Relaxed structures from a DFT study of Ni on Mo's site at the 1/2⟨111⟩ edge dislocation in Mo (Im-3m)

They can include metastable forms and reference structures, such as a clean host or a free molecule. Learned potentials proposed many of the starting structures, and made any amorphous part.

The defect in the dipole's cell (Mo608Ni), relaxed in PBEsol with the first 428 atoms held:
609
Lattice="39.4671 0 0 0.48 30.9928 -2.5555 0 0 7.6665" pbc="T T T"
Mo 0.737 15.525 -1.279
Mo 3.352 15.666 -1.283
Mo 16.553 15.688 -1.271
Mo 5.978 15.79 -1.285
Mo 13.926 15.808 -1.269
Mo 8.623 15.868 -1.281
Mo 11.278 15.875 -1.274
Mo 0.596 20.058 -1.292
Mo 3.249 20.169 -1.292
Mo 16.651 20.191 -1.264
Mo 5.921 20.255 -1.288
Mo 8.605 20.305 -1.281
Mo 11.294 20.31 -1.274
Mo 13.979 20.27 -1.267
Mo 39.84 24.508 -1.276
Mo 3.116 24.606 -1.279
Mo 16.776 24.633 -1.279
Mo 5.853 24.684 -1.278
Mo 8.585 24.732 -1.278
Mo 11.314 24.739 -1.277
Mo 14.043 24.704 -1.277
Mo 36.798 28.696 -1.271
Mo 39.632 28.833 -1.274
Mo 19.711 28.874 -1.284
Mo 2.982 28.958 -1.275
Mo 16.897 29.002 -1.282
Mo 5.782 29.067 -1.276
Mo 8.563 29.141 -1.276
Mo 14.105 29.103 -1.283
Mo 11.332 29.156 -1.281
Mo 7.921 9.15 -0.061
Mo 0.536 0.027 -0.001
Mo 17.433 0.123 -0.001
Mo 3.369 0.162 -0.002
Mo 6.193 0.287 -0.003
Mo 14.602 0.259 -0.001
Mo 8.998 0.365 -0.001
Mo 11.792 0.355 -0.001
Mo 26 4.092 0.002
Mo 28.751 4.053 -0.001
Mo 31.499 4.063 -0.003
Mo 34.255 4.121 -0.004
Mo 23.237 4.174 0.003
Mo 37.024 4.211 -0.005
Mo 0.342 4.321 -0.009
Mo 20.457 4.281 0.006
Mo 3.151 4.448 -0.015
Mo 17.654 4.41 0.012
Mo 6.005 4.602 -0.018
Mo 14.806 4.567 0.015
Mo 11.882 4.737 0
Mo 8.942 4.756 -0.001
Mo 26.061 8.509 -0.007
Mo 28.769 8.474 -0.003
Mo 31.477 8.481 0.001
Mo 34.185 8.527 0.005
Mo 23.36 8.578 -0.009
Mo 36.887 8.604 0.007
Mo 20.668 8.673 -0.008
Mo 39.581 8.703 0.005
Mo 2.783 8.817 0
Mo 17.996 8.785 -0.003
Mo 15.368 8.926 0.015
Mo 5.402 8.957 -0.021
Mo 10.372 9.237 0.008
Mo 36.768 13.08 0.011
Mo 20.845 13.179 -0.012
Mo 39.395 13.207 0.009
Mo 2.541 13.349 0.006
Mo 18.233 13.32 -0.008
Mo 5.145 13.5 0.004
Mo 15.631 13.474 -0.004
Mo 7.76 13.626 0.002
Mo 13.021 13.609 -0.001
Mo 10.391 13.67 0
Mo 39.271 17.75 -0.011
Mo 2.426 17.883 -0.013
Mo 5.066 17.995 -0.012
Mo 15.719 17.981 0.014
Mo 7.724 18.072 -0.007
Mo 10.396 18.096 0.002
Mo 13.065 18.064 0.01
Mo 39.064 22.264 -0.007
Mo 2.286 22.367 -0.008
Mo 15.813 22.448 0.007
Mo 4.986 22.452 -0.007
Mo 7.693 22.509 -0.004
Mo 10.401 22.529 0.001
Mo 13.109 22.507 0.004
Mo 38.8 26.642 0.008
Mo 2.124 26.756 0.004
Mo 4.898 26.854 0.002
Mo 7.657 26.924 0.001
Mo 10.407 26.95 0
Mo 13.156 26.926 -0.003
Mo 15.914 26.857 -0.004
Mo 35.763 30.797 -0.001
Mo 21.696 30.924 -0.001
Mo 38.594 30.931 -0.001
Mo 12.836 9.119 0.058
Mo 4.847 6.682 1.25
Mo 7.726 6.818 1.226
Mo 30.587 1.847 1.276
Mo 25.041 1.926 1.281
Mo 27.819 1.855 1.279
Mo 33.362 1.905 1.274
Mo 22.242 2.038 1.281
Mo 36.157 2.006 1.274
Mo 38.969 2.127 1.272
Mo 19.421 2.17 1.283
Mo 2.33 2.26 1.269
Mo 16.58 2.319 1.285
Mo 5.179 2.408 1.269
Mo 8.033 2.543 1.271
Mo 13.721 2.477 1.281
Mo 10.875 2.571 1.279
Mo 25.12 6.316 1.276
Mo 27.85 6.268 1.276
Mo 30.578 6.262 1.276
Mo 33.309 6.298 1.277
Mo 22.385 6.396 1.278
Mo 36.044 6.367 1.277
Mo 19.643 6.496 1.283
Mo 38.785 6.46 1.275
Mo 2.066 6.567 1.267
Mo 16.886 6.612 1.296
Mo 14.068 6.742 1.31
Mo 11.056 6.852 1.3
Mo 27.882 10.699 1.27
Mo 30.571 10.69 1.277
Mo 33.258 10.725 1.284
Mo 22.534 10.842 1.262
Mo 25.2 10.752 1.264
Mo 35.934 10.801 1.29
Mo 38.594 10.906 1.29
Mo 1.764 11.03 1.288
Mo 19.887 10.957 1.265
Mo 17.268 11.093 1.27
Mo 4.369 11.178 1.281
Mo 14.681 11.264 1.281
Mo 6.945 11.353 1.271
Mo 12.107 11.42 1.286
Mo 9.524 11.462 1.274
Mo 38.463 15.43 1.279
Mo 1.608 15.573 1.275
Mo 17.425 15.642 1.284
Mo 4.225 15.71 1.271
Mo 6.857 15.822 1.271
Mo 14.804 15.772 1.287
Mo 9.509 15.879 1.276
Mo 12.163 15.86 1.284
Mo 1.477 20.097 1.264
Mo 4.138 20.201 1.263
Mo 14.872 20.248 1.29
Mo 6.814 20.276 1.27
Mo 9.502 20.311 1.276
Mo 12.19 20.302 1.284
Mo 1.288 24.542 1.279
Mo 4.029 24.635 1.277
Mo 6.765 24.704 1.276
Mo 9.495 24.739 1.278
Mo 12.223 24.732 1.278
Mo 14.953 24.684 1.278
Mo 37.745 28.743 1.284
Mo 1.106 28.876 1.282
Mo 3.917 28.997 1.28
Mo 17.833 28.961 1.272
Mo 6.712 29.097 1.28
Mo 12.255 29.145 1.275
Mo 15.033 29.074 1.272
Mo 9.486 29.154 1.278
Mo 37.95 4.246 2.55
Mo 1.275 4.361 2.545
Mo 4.096 4.495 2.539
Mo 6.971 4.659 2.537
Mo 26.964 8.493 2.55
Mo 21.564 8.639 2.547
Mo 24.26 8.552 2.547
Mo 6.254 9.014 2.521
Mo 8.748 9.203 2.507
Mo 19.102 13.271 2.546
Mo 0.676 17.796 2.544
Mo 3.303 17.923 2.542
Mo 5.95 18.025 2.544
Mo 0.491 22.3 2.548
Mo 3.185 22.398 2.547
Mo 5.887 22.475 2.549
Mo 1.48 0.072 2.554
Mo 18.378 0.075 2.554
Mo 4.312 0.206 2.554
Mo 15.544 0.216 2.554
Mo 7.13 0.321 2.553
Mo 12.727 0.331 2.556
Mo 9.93 0.373 2.554
Mo 24.16 4.143 2.558
Mo 26.917 4.074 2.557
Mo 29.666 4.051 2.554
Mo 32.417 4.078 2.552
Mo 35.176 4.148 2.552
Mo 21.386 4.243 2.561
Mo 18.592 4.365 2.566
Mo 15.761 4.51 2.57
Mo 12.871 4.684 2.567
Mo 9.923 4.78 2.555
Mo 29.671 8.472 2.554
Mo 32.38 8.492 2.558
Mo 35.087 8.55 2.561
Mo 37.787 8.635 2.562
Mo 1.008 8.739 2.56
Mo 18.882 8.746 2.551
Mo 3.665 8.86 2.552
Mo 16.235 8.876 2.562
Mo 13.665 9.045 2.599
Mo 11.18 9.222 2.593
Mo 35.006 13.008 2.566
Mo 37.646 13.12 2.566
Mo 0.801 13.253 2.564
Mo 3.409 13.399 2.561
Mo 16.498 13.422 2.551
Mo 6.015 13.547 2.559
Mo 13.892 13.569 2.553
Mo 8.635 13.652 2.557
Mo 11.269 13.661 2.556
Mo 16.6 17.945 2.569
Mo 13.952 18.041 2.567
Mo 8.614 18.086 2.55
Mo 11.287 18.092 2.56
Mo 16.712 22.421 2.562
Mo 8.596 22.52 2.553
Mo 11.304 22.526 2.557
Mo 14.012 22.491 2.56
Mo 39.732 26.682 2.562
Mo 3.05 26.791 2.558
Mo 16.837 26.826 2.55
Mo 5.819 26.882 2.557
Mo 8.574 26.938 2.556
Mo 11.323 26.948 2.554
Mo 14.074 26.907 2.552
Mo 36.706 30.841 2.555
Mo 39.539 30.976 2.555
Mo 28.742 1.844 3.833
Mo 25.969 1.896 3.836
Mo 31.511 1.86 3.83
Mo 34.292 1.935 3.829
Mo 23.177 1.997 3.836
Mo 37.092 2.045 3.829
Mo 20.364 2.124 3.837
Mo 0.443 2.17 3.827
Mo 3.277 2.308 3.824
Mo 17.53 2.267 3.84
Mo 14.674 2.425 3.839
Mo 6.132 2.458 3.825
Mo 8.98 2.568 3.826
Mo 11.822 2.555 3.837
Mo 26.031 6.296 3.831
Mo 28.759 6.262 3.831
Mo 31.488 6.269 3.831
Mo 34.22 6.318 3.832
Mo 23.297 6.366 3.832
Mo 36.957 6.397 3.832
Mo 0.233 6.494 3.828
Mo 20.558 6.461 3.835
Mo 2.987 6.605 3.816
Mo 17.809 6.572 3.845
Mo 5.788 6.724 3.801
Mo 8.73 6.847 3.791
Mo 26.093 10.73 3.821
Mo 28.778 10.691 3.827
Mo 31.467 10.697 3.834
Mo 34.152 10.747 3.842
Mo 23.421 10.809 3.817
Mo 36.823 10.834 3.845
Mo 20.767 10.916 3.819
Mo 39.476 10.945 3.845
Mo 18.138 11.045 3.824
Mo 2.636 11.076 3.842
Mo 5.231 11.236 3.833
Mo 15.54 11.203 3.832
Mo 7.805 11.399 3.826
Mo 12.967 11.376 3.841
Mo 10.387 11.468 3.835
Mo 39.334 15.478 3.833
Mo 2.48 15.62 3.828
Mo 18.296 15.595 3.837
Mo 15.679 15.732 3.841
Mo 5.101 15.752 3.825
Mo 7.739 15.848 3.828
Mo 13.045 15.837 3.841
Mo 10.394 15.881 3.835
Mo 39.184 20.016 3.82
Mo 2.362 20.134 3.819
Mo 5.028 20.23 3.821
Mo 15.762 20.221 3.846
Mo 7.709 20.293 3.827
Mo 10.398 20.313 3.834
Mo 13.085 20.288 3.841
Mo 38.925 24.473 3.838
Mo 2.202 24.575 3.833
Mo 4.942 24.661 3.832
Mo 7.675 24.72 3.832
Mo 10.405 24.741 3.833
Mo 13.133 24.72 3.833
Mo 15.864 24.66 3.832
Mo 38.689 28.789 3.839
Mo 2.045 28.918 3.836
Mo 18.771 28.919 3.827
Mo 4.851 29.034 3.835
Mo 15.964 29.04 3.828
Mo 7.638 29.122 3.835
Mo 13.179 29.128 3.829
Mo 10.409 29.159 3.832
Mo 15.018 6.695 3.86
Mo 12.106 6.833 3.881
Mo 19.324 0.027 5.11
Mo 2.425 0.117 5.11
Mo 5.254 0.248 5.109
Mo 16.488 0.17 5.109
Mo 8.065 0.348 5.109
Mo 13.663 0.298 5.111
Mo 10.86 0.369 5.109
Mo 25.081 4.116 5.113
Mo 27.834 4.061 5.111
Mo 30.582 4.054 5.108
Mo 33.335 4.097 5.107
Mo 22.313 4.207 5.115
Mo 36.099 4.179 5.106
Mo 19.526 4.322 5.119
Mo 38.878 4.283 5.103
Mo 2.211 4.403 5.099
Mo 5.047 4.546 5.093
Mo 16.71 4.458 5.126
Mo 13.843 4.626 5.127
Mo 7.948 4.712 5.099
Mo 10.895 4.772 5.108
Mo 25.16 8.528 5.103
Mo 27.866 8.482 5.106
Mo 30.574 8.474 5.11
Mo 33.283 8.508 5.114
Mo 22.462 8.607 5.102
Mo 35.988 8.576 5.117
Mo 19.774 8.708 5.104
Mo 38.685 8.668 5.117
Mo 1.898 8.776 5.114
Mo 17.114 8.829 5.112
Mo 4.54 8.907 5.101
Mo 14.512 8.981 5.139
Mo 7.095 9.082 5.061
Mo 9.574 9.234 5.087
Mo 35.888 13.042 5.121
Mo 19.972 13.224 5.099
Mo 38.521 13.163 5.121
Mo 1.672 13.3 5.119
Mo 4.277 13.45 5.115
Mo 17.365 13.37 5.104
Mo 14.762 13.523 5.107
Mo 6.886 13.59 5.114
Mo 12.146 13.64 5.111
Mo 9.513 13.667 5.112
Mo 38.4 17.703 5.101
Mo 1.55 17.84 5.099
Mo 17.478 17.906 5.124
Mo 4.184 17.96 5.098
Mo 14.837 18.013 5.123
Mo 6.836 18.051 5.101
Mo 9.504 18.094 5.109
Mo 12.177 18.081 5.118
Mo 1.388 22.334 5.103
Mo 4.085 22.426 5.103
Mo 6.79 22.494 5.105
Mo 9.499 22.527 5.11
Mo 12.207 22.519 5.113
Mo 14.913 22.471 5.117
Mo 37.864 26.6 5.121
Mo 1.196 26.72 5.116
Mo 3.974 26.824 5.113
Mo 17.761 26.792 5.105
Mo 6.739 26.905 5.112
Mo 9.491 26.947 5.111
Mo 12.239 26.94 5.108
Mo 14.993 26.884 5.107
Mo 34.821 30.755 5.111
Mo 37.65 30.886 5.111
Mo 20.75 30.972 5.11
Mo 12.011 9.179 5.168
Mo 6.746 6.771 6.35
Mo 29.665 1.842 6.388
Mo 26.895 1.872 6.391
Mo 32.435 1.88 6.385
Mo 24.11 1.959 6.391
Mo 35.223 1.969 6.385
Mo 21.304 2.08 6.392
Mo 38.03 2.085 6.383
Mo 1.385 2.214 6.382
Mo 18.477 2.218 6.394
Mo 4.227 2.357 6.38
Mo 15.628 2.372 6.396
Mo 7.084 2.505 6.384
Mo 12.77 2.521 6.391
Mo 9.927 2.575 6.386
Mo 24.209 6.34 6.387
Mo 26.94 6.28 6.386
Mo 29.668 6.26 6.387
Mo 32.398 6.281 6.387
Mo 35.132 6.341 6.387
Mo 21.472 6.427 6.389
Mo 37.871 6.428 6.387
Mo 1.149 6.53 6.381
Mo 18.727 6.533 6.397
Mo 3.913 6.644 6.367
Mo 15.956 6.653 6.412
Mo 13.098 6.794 6.433
Mo 9.837 6.851 6.375
Mo 26.987 10.712 6.378
Mo 29.674 10.688 6.385
Mo 32.363 10.709 6.392
Mo 24.31 10.779 6.374
Mo 35.044 10.772 6.399
Mo 21.649 10.878 6.373
Mo 37.71 10.868 6.401
Mo 0.888 10.987 6.401
Mo 19.011 11 6.377
Mo 3.505 11.125 6.396
Mo 16.403 11.146 6.383
Mo 6.089 11.297 6.385
Mo 13.826 11.325 6.396
Mo 8.665 11.438 6.381
Mo 11.248 11.452 6.396
Mo 37.592 15.383 6.391
Mo 19.163 15.545 -1.277
Mo 27.073 19.603 -1.278
Mo 29.633 19.567 -1.29
Mo 32.218 19.65 -1.271
Mo 24.507 19.768 -1.294
Mo 34.805 19.798 -1.279
Mo 21.922 19.947 -1.277
Mo 37.421 19.932 -1.288
Mo 19.3 20.083 -1.268
Mo 28.203 24.063 -1.335
Mo 25.106 24.265 -1.328
Mo 22.284 24.423 -1.301
Mo 37.09 24.395 -1.265
Mo 19.521 24.542 -1.287
Mo 28.269 28.422 -1.279
Mo 31.108 28.444 -1.269
Mo 25.434 28.535 -1.285
Mo 33.96 28.562 -1.268
Mo 22.569 28.716 -1.285
Mo 31.413 24.174 -1.2
Mo 34.307 24.286 -1.245
Mo 26.358 21.89 -0.137
Mo 28.788 12.911 -0.006
Mo 31.46 12.921 0.003
Mo 23.471 13.05 -0.017
Mo 26.121 12.955 -0.013
Mo 34.121 12.984 0.008
Mo 28.797 17.344 -0.007
Mo 26.166 17.407 -0.003
Mo 31.419 17.38 -0.006
Mo 34.038 17.482 -0.005
Mo 23.562 17.563 -0.003
Mo 36.65 17.616 -0.008
Mo 20.961 17.721 0.004
Mo 18.35 17.862 0.011
Mo 28.798 21.812 -0.026
Mo 33.764 22.017 0.026
Mo 23.822 22.105 -0.027
Mo 36.387 22.147 0.004
Mo 21.185 22.255 -0.004
Mo 18.51 22.363 0.005
Mo 27.28 26.242 -0.014
Mo 30.199 26.233 0.005
Mo 33.142 26.374 0.021
Mo 24.363 26.45 -0.017
Mo 35.994 26.514 0.018
Mo 21.504 26.628 -0.016
Mo 18.694 26.756 -0.008
Mo 30.144 30.629 0.001
Mo 27.352 30.654 0.001
Mo 32.947 30.69 0.003
Mo 24.543 30.767 -0.001
Mo 31.244 21.835 0.093
Mo 26.087 24.2 1.231
Mo 23.219 24.379 1.246
Mo 27.908 15.137 1.27
Mo 30.564 15.131 1.277
Mo 25.264 15.216 1.265
Mo 33.21 15.196 1.282
Mo 22.642 15.348 1.269
Mo 35.84 15.304 1.281
Mo 20.032 15.495 1.275
Mo 27.934 19.557 1.269
Mo 30.504 19.577 1.289
Mo 25.36 19.701 1.265
Mo 33.085 19.685 1.287
Mo 35.674 19.843 1.273
Mo 22.788 19.893 1.275
Mo 20.177 20.041 1.285
Mo 38.298 19.976 1.266
Mo 17.537 20.159 1.29
Mo 29.316 24.129 1.311
Mo 32.409 24.213 1.325
Mo 35.244 24.321 1.306
Mo 38.01 24.432 1.286
Mo 20.44 24.505 1.265
Mo 17.692 24.606 1.274
Mo 29.214 28.418 1.282
Mo 26.384 28.487 1.271
Mo 32.056 28.477 1.283
Mo 34.91 28.608 1.287
Mo 23.528 28.653 1.271
Mo 20.666 28.823 1.27
Mo 27.01 12.935 2.544
Mo 24.352 13.014 2.539
Mo 21.717 13.132 2.54
Mo 29.675 17.331 2.549
Mo 37.521 17.663 2.547
Mo 27.158 21.817 2.452
Mo 24.681 22.048 2.515
Mo 22.069 22.21 2.548
Mo 25.349 26.365 2.544
Mo 22.449 26.576 2.537
Mo 19.628 26.717 2.545
Mo 29.68 12.907 2.552
Mo 32.349 12.936 2.561
Mo 27.042 17.38 2.551
Mo 32.294 17.406 2.552
Mo 24.435 17.517 2.556
Mo 34.91 17.525 2.552
Mo 21.83 17.669 2.557
Mo 19.223 17.818 2.565
Mo 32.054 21.909 2.628
Mo 34.624 22.06 2.575
Mo 37.273 22.185 2.555
Mo 19.405 22.331 2.558
Mo 28.263 26.212 2.56
Mo 31.204 26.282 2.566
Mo 34.101 26.425 2.578
Mo 36.934 26.558 2.569
Mo 28.285 30.634 2.557
Mo 31.077 30.641 2.558
Mo 25.484 30.722 2.554
Mo 33.886 30.724 2.557
Mo 22.655 30.864 2.554
Mo 29.568 21.774 2.676
Mo 28.793 15.13 3.828
Mo 31.448 15.147 3.835
Mo 26.143 15.184 3.821
Mo 34.088 15.228 3.838
Mo 23.513 15.301 3.822
Mo 36.714 15.346 3.836
Mo 20.902 15.446 3.828
Mo 28.799 19.541 3.829
Mo 26.238 19.673 3.841
Mo 33.941 19.746 3.838
Mo 23.653 19.836 3.827
Mo 36.547 19.889 3.826
Mo 21.053 19.996 3.838
Mo 18.42 20.122 3.845
Mo 27.135 24.064 3.819
Mo 24.152 24.335 3.791
Mo 21.362 24.466 3.817
Mo 18.606 24.575 3.827
Mo 27.328 28.446 3.829
Mo 30.161 28.42 3.841
Mo 33.009 28.518 3.84
Mo 24.482 28.593 3.826
Mo 35.86 28.655 3.842
Mo 21.617 28.77 3.827
Mo 31.364 19.604 3.852
Mo 30.469 24.158 3.88
Mo 33.374 24.253 3.876
Mo 36.172 24.357 3.853
Ni 27.93 21.645 5.043
Mo 25.536 22.014 5.033
Mo 27.899 12.92 5.103
Mo 30.57 12.912 5.111
Mo 25.236 12.983 5.096
Mo 33.236 12.958 5.118
Mo 22.593 13.09 5.095
Mo 30.549 17.35 5.108
Mo 27.917 17.354 5.107
Mo 33.169 17.442 5.107
Mo 25.299 17.459 5.106
Mo 22.696 17.616 5.11
Mo 35.781 17.571 5.106
Mo 20.094 17.771 5.118
Mo 35.495 22.107 5.12
Mo 22.951 22.161 5.096
Mo 38.163 22.223 5.108
Mo 20.3 22.293 5.111
Mo 17.613 22.394 5.115
Mo 29.233 26.202 5.11
Mo 26.309 26.295 5.094
Mo 32.178 26.326 5.139
Mo 23.406 26.516 5.094
Mo 35.05 26.471 5.13
Mo 20.562 26.675 5.098
Mo 29.213 30.626 5.113
Mo 26.42 30.684 5.11
Mo 32.01 30.659 5.113
Mo 23.601 30.813 5.11
Mo 30.35 21.849 5.2
Mo 32.878 21.972 5.157
Mo 29.679 15.126 6.387
Mo 27.027 15.158 6.378
Mo 32.33 15.169 6.392
Mo 24.388 15.257 6.376
Mo 34.966 15.264 6.392
Mo 21.771 15.397 6.382
